Relaxed structures: P-421c Pd4Se(001) on Fm-3m NdSb(100)

4 cells of Pd4Se(001) on 5 of NdSb(100), with [100] along [01-3]; the film is strained by −3.9% and −3.9% in the plane and +6.6% along its normal. The learned potential PET-MAD placed the film on the substrate, for up to three pairs of terminations. DFT then relaxed up to 6 Å on each side of the interface, with the rest of the substrate held and the rest of the film rigid, and the same atoms of each slab alone.

The interface (20 Nd, 80 Pd, 20 Sb and 20 Se atoms), relaxed in r2SCAN+rVV10:
140
Lattice="4.5158 9.0317 0 -9.0317 4.5158 0 0 0 40.32" pbc="T T F"
Sb -0.003 0.017 7.094
Sb -4.519 4.532 7.094
Sb -0.003 4.532 7.094
Sb -4.519 9.048 7.094
Sb -0.003 9.048 7.094
Nd -2.258 2.276 7.25
Nd -6.774 6.792 7.25
Nd -2.258 6.792 7.25
Nd 2.258 6.792 7.25
Nd -2.258 11.307 7.25
Nd 0 0.011 10.409
Sb -2.262 2.27 10.426
Nd -4.516 4.527 10.409
Nd 0 4.527 10.409
Sb -6.778 6.786 10.426
Sb -2.262 6.786 10.426
Sb 2.254 6.786 10.426
Nd -4.516 9.043 10.409
Nd 0 9.043 10.409
Sb -2.262 11.302 10.426
Sb -0.007 4.541 13.531
Nd -6.752 6.772 13.53
Nd -2.264 2.264 13.647
Nd 2.28 6.775 13.582
Sb 0.016 9.017 13.578
Nd -2.277 11.303 13.565
Sb -4.504 4.511 13.663
Nd -2.294 6.772 13.655
Sb -4.52 9.049 13.657
Sb 4.486 9.037 13.692
Sb -6.701 6.878 16.539
Nd 0.01 4.453 16.617
Sb -2.292 11.195 16.613
Nd 0.015 9.028 16.703
Nd -4.678 4.485 17.045
Nd -8.778 4.645 17.031
Sb -2.201 6.768 17.02
Nd -4.499 9.036 17.042
Sb -2.25 2.296 17.197
Sb 2.129 6.691 17.549
Pd -2.222 4.604 18.652
Pd 2.433 9.16 18.708
Pd -3.958 6.91 19.03
Pd -4.712 11.422 18.991
Pd -6.946 6.861 19.059
Pd -1.777 11.575 19.058
Pd 0.783 4.782 19.188
Pd -0.464 9.243 19.319
Pd -0.691 2.372 19.765
Pd -3.507 2.49 19.843
Pd -1.32 6.803 20.011
Pd -8.034 4.644 20.076
Pd -5.203 4.721 20.117
Pd -5.716 9.165 20.115
Pd -3.004 9.23 20.096
Pd 1.492 7.108 20.252
Se -0.961 4.559 20.985
Se -5.47 6.955 21.054
Se 1.312 9.376 21.085
Se -3.231 11.469 21.069
Pd -3.185 4.4 21.933
Pd -7.719 6.69 21.947
Pd 3.549 9.487 21.942
Pd 1.25 4.914 22.032
Pd -3.254 7.188 22.005
Pd -0.919 8.878 22.021
Pd -5.431 11.211 22.012
Pd -0.969 11.662 21.959
Pd -0.96 3.225 23.137
Pd -5.467 5.491 23.141
Pd -0.963 6.114 23.104
Pd -3.195 1.643 23.192
Pd -7.724 3.88 23.155
Pd 1.305 7.747 23.154
Pd -5.48 8.406 23.165
Pd -3.199 9.976 23.164
Se 0.175 1.299 24.062
Se -4.361 3.569 24.061
Se 2.424 5.821 24.076
Se -2.071 8.03 24.082
Pd -2.429 4.681 25.014
Pd 0.516 4.673 25.012
Pd -6.945 6.939 25.014
Pd -4 6.931 25.012
Pd -0.171 9.197 25.014
Pd 2.774 9.189 25.012
Pd -1.742 11.447 25.012
Pd -4.687 11.455 25.014
Pd -3.459 2.371 26.166
Pd -0.712 2.466 26.165
Pd -7.975 4.629 26.166
Pd -5.227 4.723 26.165
Pd -1.201 6.887 26.166
Pd 1.546 6.981 26.165
Pd -5.717 9.145 26.166
Pd -2.969 9.239 26.165
Se -0.956 4.676 27.103
Se -5.472 6.934 27.103
Se 1.302 9.192 27.103
Se -3.214 11.45 27.103
Pd -3.166 4.432 28.036
Pd 1.254 4.925 28.034
Pd -7.682 6.69 28.036
Pd -3.262 7.183 28.034
Pd -0.908 8.948 28.036
Pd 3.512 9.441 28.034
Pd -5.424 11.206 28.036
Pd -1.004 11.698 28.034
Pd -3.214 1.62 29.171
Pd -0.952 3.227 29.174
Pd -7.73 3.878 29.171
Pd -5.468 5.484 29.174
Pd -0.956 6.136 29.171
Pd 1.306 7.742 29.174
Pd -5.472 8.393 29.171
Pd -3.21 10 29.174
Se 0.173 1.292 30.093
Se -4.343 3.55 30.093
Se 2.43 5.808 30.093
Se -2.085 8.066 30.093
Pd -2.449 4.667 31.114
Pd 0.543 4.697 31.119
Pd -6.964 6.925 31.114
Pd -3.973 6.955 31.119
Pd -0.191 9.183 31.114
Pd 2.801 9.213 31.119
Pd -4.706 11.441 31.114
Pd -1.715 11.471 31.119
Pd -3.426 2.351 32.093
Pd -0.726 2.496 32.099
Pd -7.942 4.609 32.093
Pd -5.242 4.754 32.099
Pd -1.168 6.867 32.093
Pd 1.532 7.012 32.099
Pd -5.684 9.124 32.093
Pd -2.984 9.27 32.099
Se -0.962 4.68 33.102
Se -5.478 6.938 33.102
Se 1.296 9.196 33.102
Se -3.22 11.454 33.102

The strained slab of P-421c Pd4Se(001) alone (80 Pd and 20 Se atoms), relaxed in r2SCAN+rVV10:
100
Lattice="4.5158 9.0317 0 -9.0317 4.5158 0 0 0 28" pbc="T T F"
Pd -2.513 4.618 6.984
Pd 0.61 4.684 6.984
Pd -7.028 6.876 6.984
Pd -3.905 6.942 6.984
Pd -0.255 9.134 6.984
Pd 2.868 9.2 6.984
Pd -4.77 11.392 6.984
Pd -1.648 11.458 6.984
Pd -3.493 2.365 7.986
Pd -0.666 2.421 7.985
Pd -8.009 4.623 7.986
Pd -5.182 4.679 7.985
Pd -1.236 6.88 7.986
Pd 1.592 6.937 7.985
Pd -5.751 9.138 7.986
Pd -2.924 9.195 7.985
Se -0.952 4.651 8.811
Se -5.467 6.908 8.811
Se 1.306 9.166 8.811
Se -3.209 11.424 8.811
Pd -3.161 4.403 9.849
Pd 1.258 4.899 9.849
Pd -7.677 6.661 9.85
Pd -3.258 7.157 9.849
Pd -0.903 8.919 9.849
Pd 3.516 9.415 9.849
Pd -5.419 11.177 9.85
Pd -1 11.673 9.849
Pd -0.951 3.2 10.996
Pd -5.467 5.458 10.996
Pd -0.952 6.102 10.996
Pd 1.307 7.716 10.996
Pd -5.468 8.36 10.996
Pd -3.209 9.974 10.996
Pd 1.306 10.618 10.996
Pd -3.21 12.876 10.996
Se 0.178 1.264 11.912
Se -4.338 3.522 11.912
Se 2.436 5.78 11.912
Se -2.08 8.038 11.912
Pd 0.521 4.648 12.859
Pd -2.424 4.655 12.86
Pd -6.94 6.913 12.86
Pd -3.995 6.905 12.859
Pd -0.166 9.171 12.86
Pd 2.779 9.164 12.859
Pd -4.682 11.429 12.86
Pd -1.737 11.421 12.859
Pd -3.454 2.346 14.013
Pd -0.707 2.44 14.011
Pd -7.97 4.604 14.013
Pd -5.222 4.698 14.011
Pd -1.196 6.861 14.013
Pd 1.551 6.956 14.011
Pd -5.712 9.119 14.013
Pd -2.965 9.214 14.011
Se -0.951 4.65 14.949
Se -5.467 6.908 14.949
Se 1.307 9.166 14.949
Se -3.209 11.424 14.949
Pd -3.161 4.407 15.883
Pd 1.259 4.899 15.88
Pd -7.677 6.665 15.883
Pd -3.257 7.157 15.88
Pd -0.903 8.922 15.883
Pd 3.517 9.415 15.88
Pd -5.419 11.181 15.883
Pd -0.999 11.673 15.88
Pd -0.947 3.201 17.021
Pd -5.463 5.459 17.021
Pd -0.951 6.11 17.017
Pd 1.311 7.717 17.021
Pd -5.467 8.368 17.017
Pd -3.205 9.975 17.021
Pd 1.307 10.626 17.017
Pd -3.209 12.884 17.017
Se 0.177 1.267 17.94
Se -4.338 3.525 17.94
Se 2.435 5.783 17.94
Se -2.081 8.04 17.94
Pd -2.444 4.641 18.96
Pd 0.548 4.671 18.965
Pd -6.96 6.899 18.96
Pd -3.968 6.929 18.965
Pd -0.186 9.157 18.96
Pd 2.806 9.187 18.965
Pd -4.702 11.415 18.96
Pd -1.71 11.445 18.965
Pd -3.421 2.325 19.939
Pd -0.721 2.471 19.946
Pd -7.937 4.583 19.939
Pd -5.237 4.729 19.946
Pd -1.163 6.841 19.939
Pd 1.537 6.986 19.946
Pd -5.679 9.099 19.939
Pd -2.979 9.244 19.946
Se -0.957 4.654 20.949
Se -5.473 6.912 20.949
Se 1.301 9.17 20.949
Se -3.215 11.428 20.949

The interface (20 Nd, 80 Pd, 20 Sb and 20 Se atoms), relaxed in r2SCAN+rVV10:
140
Lattice="4.5158 9.0317 0 -9.0317 4.5158 0 0 0 40.32" pbc="T T F"
Sb -0.003 0.017 7.208
Sb -4.519 4.532 7.208
Sb -0.003 4.532 7.208
Sb -4.519 9.048 7.208
Sb -0.003 9.048 7.208
Nd -2.258 2.276 7.364
Nd -6.774 6.792 7.364
Nd -2.258 6.792 7.364
Nd 2.258 6.792 7.364
Nd -2.258 11.307 7.364
Nd 0 0.011 10.523
Sb -2.262 2.27 10.54
Nd -4.516 4.527 10.523
Nd 0 4.527 10.523
Sb -6.778 6.786 10.54
Sb -2.262 6.786 10.54
Sb 2.254 6.786 10.54
Nd -4.516 9.043 10.523
Nd 0 9.043 10.523
Sb -2.262 11.302 10.54
Sb 0.003 4.478 13.639
Nd -2.25 2.19 13.666
Nd -6.765 6.714 13.667
Nd -2.271 6.726 13.736
Nd 2.277 6.718 13.712
Nd -2.238 11.201 13.72
Sb -4.497 13.461 13.685
Sb -4.513 4.449 13.772
Sb -4.51 8.963 13.791
Sb 0.013 8.957 13.768
Nd 0.067 4.381 16.743
Sb -2.174 2.122 16.755
Sb -6.806 6.564 16.777
Sb 2.307 6.651 16.893
Sb -2.232 10.993 16.909
Nd -4.431 13.396 16.87
Nd -4.592 4.336 17.03
Sb -2.254 6.63 16.998
Nd -4.696 8.844 17.139
Nd 0.182 8.902 17.074
Pd -2.167 3.999 18.609
Pd -2.238 8.834 18.643
Pd -1.243 1.301 19.13
Pd 1.174 2.771 19.069
Pd 1.3 5.677 19.166
Pd 3.437 7.42 19.219
Pd -1.091 11.311 19.309
Pd -3.361 6.396 19.375
Se -5.501 7.635 19.86
Se 0.937 9.912 19.872
Se -3.297 12.254 19.911
Se -0.931 5.501 20.097
Pd -3.528 3.13 20.944
Pd -8.129 5.357 20.946
Pd -0.769 3.241 21.021
Pd -5.379 5.419 20.954
Pd -1.381 7.698 20.991
Pd 1.338 7.769 21.008
Pd -5.741 9.792 21.016
Pd -3.061 10.003 20.972
Pd 2.657 9.947 22.028
Pd -4.772 12.179 22.042
Pd -2.514 5.393 22.109
Pd -7.038 7.606 22.051
Pd -4.104 7.65 22.056
Pd -0.291 9.956 22.091
Pd -1.863 12.209 22.085
Pd 0.47 5.404 22.169
Se 0.06 2.006 23.038
Se -4.445 4.274 23.021
Se 2.382 6.564 23.023
Se -2.218 8.81 23.062
Pd -3.318 2.355 23.97
Pd -1.065 3.928 23.984
Pd -7.84 4.604 23.963
Pd -5.578 6.193 23.97
Pd -1.053 6.886 23.971
Pd 1.212 8.478 23.954
Pd -5.595 9.101 23.958
Pd -3.338 10.725 23.974
Pd -1.115 1.131 25.119
Pd 1.236 2.904 25.117
Pd -5.631 3.389 25.119
Pd -3.279 5.162 25.117
Pd 1.143 5.647 25.119
Pd 3.494 7.42 25.117
Pd -3.373 7.905 25.119
Pd -1.021 9.678 25.117
Se -1.07 5.405 26.055
Se -5.586 7.663 26.055
Se 1.188 9.921 26.055
Se -3.328 12.179 26.055
Pd -3.568 3.1 26.992
Pd -0.825 3.194 26.99
Pd -8.084 5.358 26.992
Pd -5.341 5.452 26.99
Pd -1.31 7.616 26.992
Pd 1.433 7.71 26.99
Pd -5.826 9.874 26.992
Pd -3.083 9.968 26.99
Pd -2.709 5.499 27.936
Pd -7.225 7.757 27.936
Pd -0.451 10.015 27.936
Pd -4.967 12.273 27.936
Pd 0.277 5.497 28.325
Pd -4.239 7.755 28.325
Pd 2.534 10.013 28.325
Pd -1.981 12.271 28.325
Se 0.126 2.023 29.216
Se -4.39 4.281 29.216
Se 2.384 6.539 29.216
Se -2.132 8.797 29.216
Pd -1.619 3.598 29.637
Pd -6.135 5.856 29.637
Pd 0.639 8.114 29.637
Pd -3.877 10.372 29.637
Pd -3.958 2.122 30.116
Pd -8.474 4.38 30.116
Pd -1.7 6.638 30.116
Pd -6.216 8.896 30.116
Pd 0.181 4.976 31.091
Pd -4.335 7.234 31.091
Pd 2.439 9.492 31.091
Pd -2.077 11.75 31.091
Pd 1.228 2.548 31.463
Pd -3.288 4.806 31.463
Pd 3.486 7.064 31.463
Pd -1.03 9.322 31.463
Pd -1.554 2.738 32.297
Pd -6.069 4.996 32.297
Pd 0.704 7.254 32.297
Pd -3.812 9.512 32.297
Pd 0.089 0.462 32.708
Pd -4.426 2.72 32.708
Pd 2.347 4.978 32.708
Pd -2.168 7.236 32.708
Se -1.261 5.031 33.001
Se -5.777 7.289 33.001
Se 0.997 9.547 33.001
Se -3.519 11.805 33.001

The strained slab of P-421c Pd4Se(001) alone (80 Pd and 20 Se atoms), relaxed in r2SCAN+rVV10:
100
Lattice="4.5158 9.0317 0 -9.0317 4.5158 0 0 0 28" pbc="T T F"
Se -2.845 2.297 6.898
Se -0.717 6.923 6.875
Pd 1.075 2.616 7.269
Pd 3.313 7.071 7.266
Se -3.329 11.707 7.384
Pd -1.934 4.732 7.498
Pd 0.41 9.196 7.457
Pd -3.115 7.289 7.72
Se -5.585 7.443 7.651
Pd -0.895 11.657 7.715
Pd -1.137 0.793 7.8
Pd 0.919 5.395 7.802
Pd -7.51 4.783 8.468
Pd -4.808 5.269 8.745
Pd -2.82 9.861 8.931
Pd -5.578 9.501 9
Pd -3.212 2.828 9.218
Pd -0.531 3.243 9.23
Pd 1.732 7.761 9.236
Pd -0.889 7.271 9.26
Pd -6.743 7.119 9.866
Pd -4.495 12.055 9.862
Pd -2.323 5.257 10.216
Pd -0.09 9.781 10.15
Pd -3.974 7.478 10.317
Pd -1.727 12.052 10.292
Pd 2.877 9.827 10.447
Pd 0.74 5.216 10.496
Se -4.305 4.191 11.049
Se 2.715 6.478 11.011
Se -2.046 8.704 11.045
Se 0.333 1.954 11.078
Pd -7.852 4.414 12.03
Pd -5.627 8.895 12.007
Pd -3.322 2.229 12.122
Pd -1.027 3.734 12.097
Pd -5.567 5.995 12.096
Pd -1.029 6.756 12.119
Pd 1.25 8.247 12.071
Pd -3.316 10.53 12.054
Pd -1.085 0.976 13.218
Pd 1.267 2.749 13.216
Pd -5.601 3.234 13.218
Pd -3.249 5.006 13.216
Pd 1.173 5.492 13.218
Pd 3.524 7.264 13.216
Pd -3.343 7.75 13.218
Pd -0.991 9.522 13.216
Se -1.04 5.25 14.154
Se -5.556 7.508 14.154
Se 1.218 9.766 14.154
Se -3.298 12.024 14.154
Pd -3.538 2.945 15.09
Pd -0.795 3.038 15.089
Pd -8.053 5.203 15.09
Pd -5.311 5.296 15.089
Pd -1.28 7.461 15.09
Pd 1.463 7.554 15.089
Pd -5.796 9.718 15.09
Pd -3.053 9.812 15.089
Pd -2.679 5.343 16.035
Pd -7.195 7.601 16.035
Pd -0.421 9.859 16.035
Pd -4.937 12.117 16.035
Pd 0.307 5.342 16.424
Pd -4.209 7.6 16.424
Pd 2.565 9.857 16.424
Pd -1.951 12.115 16.424
Se 0.156 1.868 17.315
Se -4.36 4.126 17.315
Se 2.414 6.384 17.315
Se -2.102 8.642 17.315
Pd -1.589 3.442 17.735
Pd -6.105 5.7 17.735
Pd 0.669 7.958 17.735
Pd -3.847 10.216 17.735
Pd -3.928 1.967 18.215
Pd -8.444 4.224 18.215
Pd -1.67 6.482 18.215
Pd -6.186 8.74 18.215
Pd 0.211 4.82 19.19
Pd -4.305 7.078 19.19
Pd 2.469 9.336 19.19
Pd -2.047 11.594 19.19
Pd -3.258 4.651 19.562
Pd -7.774 6.909 19.562
Pd -1 9.167 19.562
Pd -5.516 11.425 19.562
Pd -1.524 2.583 20.395
Pd -6.039 4.841 20.395
Pd 0.734 7.098 20.395
Pd -3.781 9.356 20.395
Pd 0.12 0.307 20.806
Pd -4.396 2.565 20.806
Pd 2.377 4.823 20.806
Pd -2.138 7.081 20.806
Se -1.231 4.875 21.099
Se -5.747 7.133 21.099
Se 1.027 9.391 21.099
Se -3.489 11.649 21.099

The interface (20 Nd, 80 Pd, 20 Sb and 20 Se atoms), relaxed in r2SCAN+rVV10:
140
Lattice="4.5158 9.0317 0 -9.0317 4.5158 0 0 0 40.32" pbc="T T F"
Sb -0.003 0.017 7.203
Sb -4.519 4.532 7.203
Sb -0.003 4.532 7.203
Sb -4.519 9.048 7.203
Sb -0.003 9.048 7.203
Nd -2.258 2.276 7.358
Nd -6.774 6.792 7.358
Nd -2.258 6.792 7.358
Nd 2.258 6.792 7.358
Nd -2.258 11.307 7.358
Nd 0 0.011 10.517
Sb -2.262 2.27 10.534
Nd -4.516 4.527 10.517
Nd 0 4.527 10.517
Sb -6.778 6.786 10.534
Sb -2.262 6.786 10.534
Sb 2.254 6.786 10.534
Nd -4.516 9.043 10.517
Nd 0 9.043 10.517
Sb -2.262 11.302 10.534
Sb 0.025 0.053 13.65
Nd -2.234 6.817 13.618
Nd -2.216 11.33 13.633
Nd -2.216 2.322 13.746
Sb -4.472 4.559 13.739
Nd 2.28 6.797 13.721
Sb -4.494 9.064 13.714
Sb 0.047 9.078 13.679
Sb 0.042 4.566 13.829
Nd -6.743 6.814 13.765
Sb -2.032 6.692 16.678
Sb -2.207 11.352 16.67
Nd -8.893 4.554 16.781
Sb 2.331 6.941 16.9
Nd -4.378 9.09 16.931
Nd 0.062 9.112 16.88
Sb -2.024 2.36 16.951
Sb -6.597 6.697 17.015
Nd -4.365 4.481 17.055
Nd 0.249 4.584 17.396
Se -2.956 7.48 19.079
Pd -6.765 5.189 19.234
Pd 1.034 7.434 19.234
Se -6.229 9.193 19.234
Se -0.015 10.926 19.163
Pd -2.603 11.094 19.204
Pd -5.295 11.532 19.232
Pd -2.313 3.241 19.515
Se -0.258 0.449 19.587
Pd 0.515 2.953 19.856
Pd -4.058 5.483 19.895
Pd -1.168 8.788 20.098
Pd -1.347 5.902 20.416
Pd -5.97 7.452 20.904
Pd -5.136 3.305 21.036
Pd 1.423 5.367 21.086
Pd 1.054 9.939 21.093
Pd -3.641 12.626 21.236
Pd -3.376 7.868 21.558
Se -3.215 10.291 21.644
Pd -0.908 1.346 21.697
Se -1.063 3.864 21.696
Se 1.266 7.661 21.827
Se -5.54 5.419 22.067
Pd -0.916 7.432 22.836
Pd -5.342 9.68 22.817
Pd -3.056 2.916 22.935
Pd -1.12 10.208 22.87
Pd 1.145 3.477 22.965
Pd -3.297 5.611 23.008
Pd 3.369 7.902 23.006
Pd -7.665 5.365 23.181
Pd 1.309 6.241 24.042
Pd 1.181 9.174 24.017
Pd -3.273 11.447 24.01
Pd -5.474 3.947 24.102
Pd -0.97 4.681 24.1
Pd -5.452 6.997 24.066
Pd -3.19 8.551 24.183
Pd -1.039 1.734 24.294
Se -2.093 6.6 25.027
Se -6.609 8.858 25.027
Se 0.165 11.116 25.027
Se -4.351 13.374 25.027
Pd -2.439 3.219 25.963
Pd 0.506 3.211 25.962
Pd -6.955 5.477 25.963
Pd -4.01 5.469 25.962
Pd -0.181 7.735 25.963
Pd 2.764 7.727 25.962
Pd -4.697 9.993 25.963
Pd -1.752 9.985 25.962
Pd -0.721 1.004 27.114
Pd -5.237 3.261 27.114
Pd -1.211 5.425 27.116
Pd 1.537 5.519 27.114
Pd -5.727 7.683 27.116
Pd -2.979 7.777 27.114
Pd 1.047 9.941 27.116
Pd -3.469 12.199 27.116
Se -0.967 3.213 28.044
Se -5.482 5.471 28.044
Se 1.291 7.728 28.044
Se -3.225 9.986 28.044
Pd -3.177 2.96 28.977
Pd 1.245 3.473 28.972
Pd -7.693 5.217 28.977
Pd -3.271 5.73 28.972
Pd -0.919 7.475 28.977
Pd 3.503 7.988 28.972
Pd -5.435 9.733 28.977
Pd -1.013 10.246 28.972
Pd -0.953 1.756 30.104
Pd -5.469 4.014 30.104
Pd -0.977 4.678 30.101
Pd 1.305 6.272 30.104
Pd -5.492 6.936 30.101
Pd -3.211 8.53 30.104
Pd 1.281 9.194 30.101
Pd -3.235 11.452 30.101
Se -2.099 6.598 31.104
Se -6.615 8.856 31.104
Se 0.159 11.114 31.104
Se -4.357 13.372 31.104
Pd -2.409 3.188 32.001
Pd 0.468 3.244 32.004
Pd -6.925 5.446 32.001
Pd -4.048 5.502 32.004
Pd -0.151 7.704 32.001
Pd 2.726 7.76 32.004
Pd -4.667 9.961 32.001
Pd -1.79 10.018 32.004
Pd -0.753 1.115 32.923
Pd -5.269 3.373 32.923
Pd -1.188 5.317 32.928
Pd 1.505 5.631 32.923
Pd -5.704 7.574 32.928
Pd -3.011 7.889 32.923
Pd 1.069 9.832 32.928
Pd -3.446 12.09 32.928

The strained slab of P-421c Pd4Se(001) alone (80 Pd and 20 Se atoms), relaxed in r2SCAN+rVV10:
100
Lattice="4.5158 9.0317 0 -9.0317 4.5158 0 0 0 28" pbc="T T F"
Se -6.504 8.605 7.047
Se 0.272 10.853 7.052
Se 0.011 0.506 7.182
Se -2.251 7.276 7.179
Pd -6.733 5.516 7.823
Pd 0.03 7.786 7.833
Pd 0.503 3.058 7.966
Pd -3.919 5.643 8.049
Pd 2.853 7.906 8.048
Pd -1.764 9.841 7.967
Pd -2.531 3.271 8.091
Pd -4.794 10.049 8.093
Pd -5.252 3.232 8.844
Pd 1.517 5.491 8.84
Pd -1.24 5.629 8.897
Pd -3.497 12.402 8.898
Pd -5.769 7.658 9.169
Pd 1.008 9.92 9.177
Pd -0.841 1.157 9.373
Pd -3.103 7.932 9.369
Se -0.96 3.511 9.972
Se -5.423 5.365 9.988
Se 1.351 7.623 9.988
Se -3.219 10.285 9.975
Pd -3.137 3.012 10.961
Pd 1.246 3.56 10.962
Pd -7.644 5.302 10.953
Pd -3.243 5.744 10.999
Pd -0.872 7.559 10.95
Pd 3.531 7.998 11
Pd -5.398 9.781 10.959
Pd -1.014 10.333 10.964
Pd -0.93 1.832 12.139
Pd -5.453 4.077 12.137
Pd -0.922 4.764 12.14
Pd 1.321 6.335 12.137
Pd -5.464 7.008 12.072
Pd -3.189 8.605 12.139
Pd 1.31 9.266 12.072
Pd -3.18 11.539 12.141
Se -4.309 2.167 13.051
Se -8.825 4.425 13.051
Se -2.051 6.683 13.051
Se -6.567 8.941 13.051
Pd -2.397 3.302 13.987
Pd 0.548 3.294 13.986
Pd -6.912 5.56 13.987
Pd -3.967 5.552 13.986
Pd -0.139 7.818 13.987
Pd 2.806 7.81 13.986
Pd -4.655 10.076 13.987
Pd -1.71 10.068 13.986
Pd -0.679 1.086 15.139
Pd -5.195 3.344 15.139
Pd -1.169 5.508 15.14
Pd 1.579 5.602 15.139
Pd -5.685 7.766 15.14
Pd -2.937 7.86 15.139
Pd 1.089 10.024 15.14
Pd -3.427 12.281 15.14
Se -0.925 3.295 16.068
Se -5.44 5.553 16.068
Se 1.333 7.811 16.068
Se -3.182 10.069 16.068
Pd -3.135 3.042 17.001
Pd 1.287 3.555 16.997
Pd -7.651 5.3 17.001
Pd -3.229 5.813 16.997
Pd -0.877 7.558 17.001
Pd 3.545 8.071 16.997
Pd -5.393 9.816 17.001
Pd -0.971 10.329 16.997
Pd -0.911 1.839 18.128
Pd -5.427 4.097 18.128
Pd -0.935 4.761 18.125
Pd 1.347 6.355 18.128
Pd -5.45 7.019 18.125
Pd -3.169 8.613 18.128
Pd 1.323 9.277 18.125
Pd -3.192 11.535 18.125
Se -4.315 2.165 19.128
Se -8.831 4.423 19.128
Se -2.057 6.681 19.128
Se -6.573 8.939 19.128
Pd -2.367 3.271 20.025
Pd 0.51 3.327 20.028
Pd -6.883 5.529 20.025
Pd -4.005 5.585 20.028
Pd -0.109 7.786 20.025
Pd 2.768 7.842 20.028
Pd -4.625 10.044 20.025
Pd -1.748 10.1 20.028
Pd -0.711 1.198 20.948
Pd -5.226 3.456 20.948
Pd 1.547 5.714 20.948
Pd -2.969 7.972 20.948
Pd -1.146 5.399 20.952
Pd -5.662 7.657 20.952
Pd 1.112 9.915 20.952
Pd -3.404 12.173 20.952
